Relaxed structures: Fm-3m LiF(100) on R3m MoS2(0001)

8 cells of LiF(100) on 7 of MoS2(0001), with [01-1] along [10-10]; the film is strained by −0.9% and −1.9% in the plane and +1.2% along its normal. The learned potential PET-MAD placed the film on the substrate, for up to three pairs of terminations. DFT then relaxed up to 6 Å on each side of the interface, with the rest of the substrate held and the rest of the film rigid, and the same atoms of each slab alone.

The interface (72 F, 72 Li, 28 Mo and 56 S atoms), relaxed in r2SCAN+rVV10:
228
Lattice="0 5.5037 0 -11.1214 -2.7519 0 0 0 53.76" pbc="T T F"
S -9.535 -1.825 6.544
S -7.946 0.927 6.544
S -4.768 0.926 6.544
S -1.591 0.926 6.544
S -6.357 3.678 6.544
S -3.18 3.678 6.544
S -0.002 3.678 6.544
Mo -9.535 0.008 8.098
Mo -6.358 0.008 8.098
Mo -3.18 0.008 8.098
Mo -0.003 0.009 8.098
Mo -7.946 2.76 8.098
Mo -4.769 2.76 8.098
Mo -1.591 2.76 8.098
S -9.535 -1.824 9.652
S -7.946 0.927 9.652
S -4.768 0.927 9.652
S -1.591 0.927 9.652
S -6.357 3.679 9.652
S -3.179 3.679 9.652
S -0.002 3.679 9.652
S -9.533 0 12.687
S -6.355 0 12.687
S -3.178 0 12.687
S 0 0 12.687
S -7.944 2.752 12.687
S -4.766 2.752 12.687
S -1.589 2.752 12.687
Mo -7.944 -0.917 14.241
Mo -4.766 -0.917 14.241
Mo -9.533 1.835 14.241
Mo -6.355 1.835 14.241
Mo -3.178 1.835 14.241
Mo 0 1.835 14.241
Mo -1.589 4.586 14.241
S -9.533 0 15.796
S -6.355 0 15.796
S -3.178 0 15.796
S 0 0 15.796
S -7.944 2.752 15.796
S -4.766 2.752 15.796
S -1.589 2.752 15.796
S -7.944 -0.917 18.889
S -4.766 -0.917 18.889
S -9.533 1.835 18.889
S -6.355 1.835 18.889
S -3.178 1.835 18.889
S 0 1.835 18.889
S -1.589 4.586 18.889
Mo -9.533 -1.835 20.444
Mo -7.944 0.917 20.444
Mo -4.766 0.917 20.444
Mo -1.589 0.917 20.444
Mo -6.355 3.669 20.444
Mo -3.178 3.669 20.444
Mo 0 3.669 20.444
S -7.944 -0.917 21.999
S -4.766 -0.917 21.999
S -9.533 1.835 21.999
S -6.355 1.835 21.999
S -3.178 1.835 21.999
S 0 1.835 21.999
S -1.589 4.586 21.999
S -9.512 -1.84 25.072
S -11.101 0.914 25.071
S -7.923 0.914 25.071
S -4.745 0.913 25.071
S -1.569 0.911 25.071
S -6.333 3.664 25.072
S -3.156 3.665 25.071
Mo -9.511 -0.004 26.623
Mo -6.335 -0.004 26.623
Mo -3.158 -0.005 26.625
Mo -11.102 2.747 26.626
Mo -7.923 2.748 26.626
Mo -4.743 2.747 26.625
Mo -1.567 2.746 26.624
S -9.514 -1.836 28.175
S -11.097 0.912 28.179
S -7.924 0.911 28.179
S -4.75 0.912 28.179
S -1.574 0.913 28.177
S -6.33 3.667 28.175
S -3.15 3.666 28.178
F -9.369 -0.481 31.104
F -6.59 -0.481 31.104
F -3.81 -0.483 31.102
Li -10.762 0.892 31.144
Li -7.979 0.892 31.142
Li -5.197 0.892 31.145
F -9.37 2.266 31.101
F -6.589 2.266 31.101
F -3.808 2.268 31.101
F -1.028 2.27 31.102
Li -2.422 3.644 31.149
F -1.029 5.019 31.101
Li -10.757 -1.86 31.158
Li -7.98 -1.86 31.161
Li -2.415 0.892 31.151
Li -5.202 3.644 31.157
F -10.759 -1.86 33.126
F -7.979 -1.86 33.126
Li -9.37 -0.481 33.116
Li -6.589 -0.482 33.116
Li -3.809 -0.483 33.116
F -10.76 0.892 33.127
F -7.979 0.892 33.127
F -5.198 0.892 33.127
F -2.418 0.892 33.126
Li -9.37 2.265 33.117
Li -6.589 2.265 33.116
Li -3.809 2.267 33.116
Li -1.028 2.269 33.116
F -5.2 3.643 33.126
F -2.42 3.644 33.126
Li -1.029 5.018 33.116
Li -10.76 -1.861 35.131
Li -7.979 -1.861 35.131
F -9.37 -0.484 35.131
F -6.589 -0.484 35.131
F -3.809 -0.485 35.131
Li -10.76 0.891 35.131
Li -7.979 0.891 35.131
Li -5.199 0.891 35.131
Li -2.418 0.891 35.131
F -9.37 2.267 35.131
F -6.589 2.267 35.131
F -3.809 2.267 35.131
F -1.028 2.267 35.131
Li -5.199 3.643 35.131
Li -2.419 3.643 35.131
F -1.029 5.019 35.131
F -10.76 -1.861 37.139
F -7.979 -1.861 37.139
Li -9.37 -0.485 37.139
Li -6.589 -0.485 37.139
Li -3.809 -0.485 37.139
F -10.76 0.891 37.139
F -7.979 0.891 37.139
F -5.199 0.891 37.139
F -2.419 0.891 37.139
Li -9.37 2.267 37.139
Li -6.589 2.267 37.139
Li -3.809 2.267 37.139
Li -1.028 2.267 37.139
F -5.199 3.643 37.139
F -2.419 3.643 37.139
Li -1.028 5.019 37.139
Li -10.76 -1.861 39.145
Li -7.979 -1.861 39.145
F -9.37 -0.485 39.145
F -6.589 -0.485 39.145
F -3.809 -0.485 39.145
Li -10.76 0.891 39.145
Li -7.979 0.891 39.145
Li -5.199 0.891 39.145
Li -2.419 0.891 39.145
F -9.37 2.267 39.145
F -6.589 2.267 39.145
F -3.809 2.267 39.145
F -1.028 2.267 39.145
Li -5.199 3.643 39.145
Li -2.419 3.643 39.145
F -1.028 5.019 39.145
F -10.76 -1.861 41.151
F -7.979 -1.861 41.151
Li -9.37 -0.485 41.151
Li -6.589 -0.485 41.151
Li -3.809 -0.485 41.151
F -10.76 0.891 41.151
F -7.979 0.891 41.151
F -5.199 0.891 41.151
F -2.419 0.891 41.151
Li -9.37 2.267 41.151
Li -6.589 2.267 41.151
Li -3.809 2.267 41.151
Li -1.028 2.267 41.151
F -5.199 3.643 41.151
F -2.419 3.643 41.151
Li -1.028 5.019 41.151
Li -10.76 -1.861 43.157
Li -7.979 -1.861 43.157
F -9.37 -0.485 43.157
F -6.589 -0.485 43.157
F -3.809 -0.485 43.157
Li -10.76 0.891 43.157
Li -7.979 0.891 43.157
Li -5.199 0.891 43.157
Li -2.419 0.891 43.157
F -9.37 2.267 43.157
F -6.589 2.267 43.157
F -3.809 2.267 43.157
F -1.028 2.267 43.157
Li -5.199 3.643 43.157
Li -2.419 3.643 43.157
F -1.028 5.019 43.157
F -10.757 -1.861 45.167
F -7.977 -1.861 45.167
Li -9.366 -0.484 45.175
Li -6.586 -0.484 45.175
Li -3.805 -0.484 45.175
F -10.757 0.891 45.167
F -7.977 0.891 45.167
F -5.196 0.891 45.167
F -2.416 0.891 45.167
Li -9.366 2.268 45.175
Li -6.586 2.268 45.175
Li -3.805 2.268 45.175
Li -1.025 2.268 45.175
F -5.196 3.643 45.167
F -2.416 3.643 45.167
Li -1.025 5.02 45.175
Li -10.758 -1.863 47.128
Li -7.977 -1.863 47.128
Li -10.758 0.889 47.128
Li -7.977 0.889 47.128
Li -5.197 0.889 47.128
Li -2.417 0.889 47.128
Li -5.197 3.641 47.128
Li -2.417 3.641 47.128
F -9.365 -0.485 47.21
F -6.584 -0.485 47.21
F -3.804 -0.485 47.21
F -9.365 2.267 47.21
F -6.584 2.267 47.21
F -3.804 2.267 47.21
F -1.024 2.267 47.21
F -1.024 5.019 47.21

The strained slab of Fm-3m LiF(100) alone (72 F and 72 Li atoms), relaxed in r2SCAN+rVV10:
144
Lattice="0 5.5037 0 -11.1214 -2.7519 0 0 0 30.24" pbc="T T F"
Li -10.762 -1.862 7.127
Li -7.982 -1.862 7.128
F -9.372 -0.484 7.069
F -6.592 -0.484 7.069
F -3.811 -0.484 7.068
Li -10.764 0.891 7.128
Li -7.983 0.891 7.127
Li -5.202 0.892 7.128
Li -2.421 0.891 7.128
F -9.372 2.268 7.068
F -6.592 2.268 7.068
F -3.811 2.268 7.068
F -1.031 2.268 7.069
Li -5.203 3.644 7.128
Li -2.422 3.644 7.127
F -1.031 5.02 7.068
F -10.762 -1.859 9.099
F -7.982 -1.859 9.099
Li -9.373 -0.483 9.086
Li -6.592 -0.483 9.086
Li -3.812 -0.484 9.087
F -10.762 0.892 9.099
F -7.982 0.893 9.099
F -5.202 0.892 9.099
F -2.421 0.892 9.098
Li -9.373 2.268 9.09
Li -6.594 2.268 9.088
Li -3.812 2.269 9.085
Li -1.031 2.268 9.086
F -5.202 3.644 9.099
F -2.421 3.644 9.098
Li -1.033 5.02 9.088
Li -10.765 -1.859 11.106
Li -7.984 -1.858 11.107
F -9.373 -0.483 11.107
F -6.592 -0.483 11.107
F -3.812 -0.483 11.106
Li -10.764 0.892 11.106
Li -7.983 0.892 11.107
Li -5.202 0.892 11.106
Li -2.424 0.892 11.105
F -9.373 2.269 11.106
F -6.593 2.269 11.106
F -3.812 2.269 11.106
F -1.032 2.269 11.106
Li -5.204 3.644 11.106
Li -2.422 3.643 11.107
F -1.032 5.021 11.106
F -10.764 -1.858 13.115
F -7.984 -1.858 13.115
Li -9.374 -0.482 13.115
Li -6.593 -0.482 13.115
Li -3.813 -0.482 13.115
F -10.764 0.894 13.115
F -7.984 0.894 13.115
F -5.203 0.894 13.115
F -2.423 0.894 13.115
Li -9.374 2.27 13.115
Li -6.593 2.27 13.115
Li -3.813 2.27 13.115
Li -1.033 2.27 13.115
F -5.203 3.646 13.115
F -2.423 3.646 13.115
Li -1.033 5.022 13.115
Li -10.764 -1.858 15.122
Li -7.984 -1.858 15.122
F -9.374 -0.482 15.122
F -6.593 -0.482 15.122
F -3.813 -0.482 15.122
Li -10.764 0.894 15.122
Li -7.984 0.894 15.122
Li -5.203 0.894 15.122
Li -2.423 0.894 15.122
F -9.374 2.27 15.122
F -6.593 2.27 15.122
F -3.813 2.27 15.122
F -1.033 2.27 15.122
Li -5.203 3.646 15.122
Li -2.423 3.646 15.122
F -1.033 5.022 15.122
F -10.764 -1.858 17.128
F -7.984 -1.858 17.128
Li -9.374 -0.482 17.128
Li -6.593 -0.482 17.128
Li -3.813 -0.482 17.128
F -10.764 0.894 17.128
F -7.984 0.894 17.128
F -5.203 0.894 17.128
F -2.423 0.894 17.128
Li -9.374 2.27 17.128
Li -6.593 2.27 17.128
Li -3.813 2.27 17.128
Li -1.033 2.27 17.128
F -5.203 3.646 17.128
F -2.423 3.646 17.128
Li -1.033 5.022 17.128
Li -10.764 -1.858 19.134
Li -7.984 -1.858 19.134
F -9.374 -0.482 19.134
F -6.593 -0.482 19.134
F -3.813 -0.482 19.134
Li -10.764 0.894 19.134
Li -7.984 0.894 19.134
Li -5.203 0.894 19.134
Li -2.423 0.894 19.134
F -9.374 2.27 19.134
F -6.593 2.27 19.134
F -3.813 2.27 19.134
F -1.033 2.27 19.134
Li -5.203 3.646 19.134
Li -2.423 3.646 19.134
F -1.033 5.022 19.134
F -10.761 -1.858 21.144
F -7.981 -1.858 21.144
F -10.761 0.894 21.144
F -7.981 0.894 21.144
F -5.2 0.893 21.144
F -2.42 0.893 21.144
F -5.2 3.645 21.144
F -2.42 3.645 21.144
Li -9.37 -0.481 21.152
Li -6.59 -0.481 21.152
Li -3.81 -0.481 21.152
Li -9.37 2.271 21.152
Li -6.59 2.271 21.152
Li -3.81 2.271 21.152
Li -1.029 2.271 21.152
Li -1.029 5.022 21.152
Li -10.762 -1.86 23.104
Li -7.982 -1.86 23.104
Li -10.762 0.892 23.104
Li -7.982 0.892 23.104
Li -5.201 0.892 23.104
Li -2.421 0.892 23.104
Li -5.201 3.643 23.104
Li -2.421 3.643 23.104
F -9.369 -0.482 23.187
F -6.589 -0.482 23.187
F -3.808 -0.482 23.187
F -9.369 2.27 23.187
F -6.589 2.27 23.187
F -3.808 2.27 23.187
F -1.028 2.27 23.187
F -1.028 5.021 23.187
